Relaxed point defects in MgWO4 (P2/c)

Each is one defect in a periodic cell, named by the atoms that it adds and removes. Nearby atoms may have rearranged, and its site needn't be the most stable one. Unless it was free, the lattice is the bulk crystal's, which may come from another functional.

One W vacancy (Mg16O64W15), relaxed in r2SCAN:
95
Lattice="9.3696 -5.6867 -0.0001 -18.7392 0 0.0003 0.0863 5.6867 -9.8452" pbc="T T T"
O -8.01 2.175 -9.573
O -3.255 2.234 -9.527
O 1.391 2.196 -9.511
O -12.619 2.282 -9.55
O -12.808 4.99 -9.369
O -17.535 4.971 -9.348
O -3.543 5.009 -9.315
Mg -4.605 0.944 -8.663
Mg 4.789 1.076 -8.668
Mg -9.285 0.994 -8.58
Mg -0.033 1.156 -8.563
W -16.334 3.872 -8.612
W -11.602 3.903 -8.622
W -2.305 3.914 -8.607
O -7.204 4.33 -8.068
O -0.982 -0.666 -7.951
O -5.746 -0.743 -7.869
O 8.264 -0.667 -7.87
O 3.349 -0.93 -7.779
O 3.415 2.209 -7.696
O -10.643 2.256 -7.701
O -1.314 2.306 -7.665
O -5.825 2.099 -7.606
O -17.363 3.464 -7.079
O -12.643 3.495 -7.086
O -3.335 3.478 -7.057
O -7.861 3.639 -7.024
O -12.913 0.718 -6.919
O -3.477 0.69 -6.899
O -8.166 0.772 -6.882
O 1.158 0.757 -6.934
Mg -9.307 -0.93 -6.152
W -11.696 1.81 -6.164
W -6.837 1.795 -6.19
Mg -4.65 -0.987 -6.136
Mg 4.693 -1.022 -6.094
Mg 0.013 -0.885 -6.149
W -2.337 1.827 -6.134
W 2.384 1.814 -6.143
O -5.78 0.617 -5.357
O -10.493 0.714 -5.432
O -1.111 0.735 -5.411
O 3.559 0.656 -5.439
O -1.29 -2.221 -5.252
O -5.991 -2.258 -5.244
O 3.43 -2.296 -5.188
O 8.051 -2.202 -5.235
O -17.392 2.234 -4.624
O -12.702 2.237 -4.623
O -3.351 2.244 -4.598
O -7.998 2.271 -4.608
O 1.162 -0.689 -4.456
O -12.914 -0.672 -4.44
O -8.209 -0.702 -4.429
O -3.504 -0.698 -4.426
W -11.717 -1.777 -3.707
W -7.012 -1.812 -3.666
W -2.296 -1.8 -3.696
W 2.297 -1.84 -3.696
Mg -14.071 0.969 -3.68
Mg -9.307 1.008 -3.727
Mg -4.677 0.956 -3.678
Mg 0.049 0.995 -3.676
O 3.551 -0.759 -2.974
O -5.807 -0.693 -2.959
O -1.115 -0.681 -2.959
O -10.529 -0.641 -3.002
O -6.023 -3.451 -2.804
O -1.298 -3.45 -2.779
O 8.053 -3.426 -2.786
O 3.357 -3.508 -2.725
O -12.712 -2.21 -2.151
O -8.079 -2.23 -2.176
O 1.319 -2.266 -2.133
O -3.307 -2.226 -2.144
O -17.587 0.691 -2.029
O -12.9 0.713 -1.964
O -3.539 0.716 -1.959
O -8.24 0.632 -1.907
Mg -9.451 -1.004 -1.38
Mg -4.66 -0.94 -1.25
W -2.331 -3.871 -1.234
W 2.346 -3.925 -1.21
W 7.051 -3.864 -1.249
Mg -14.097 -0.989 -1.239
Mg 0.025 -0.929 -1.238
W -7.065 -3.911 -1.111
O -5.87 -2.408 -0.726
O -5.864 -5.102 -0.467
O -1.106 -4.976 -0.486
O 8.224 -4.971 -0.486
O 3.502 -5.051 -0.425
O 3.344 -2.293 -0.301
O -10.669 -2.214 -0.333
O -1.344 -2.196 -0.291
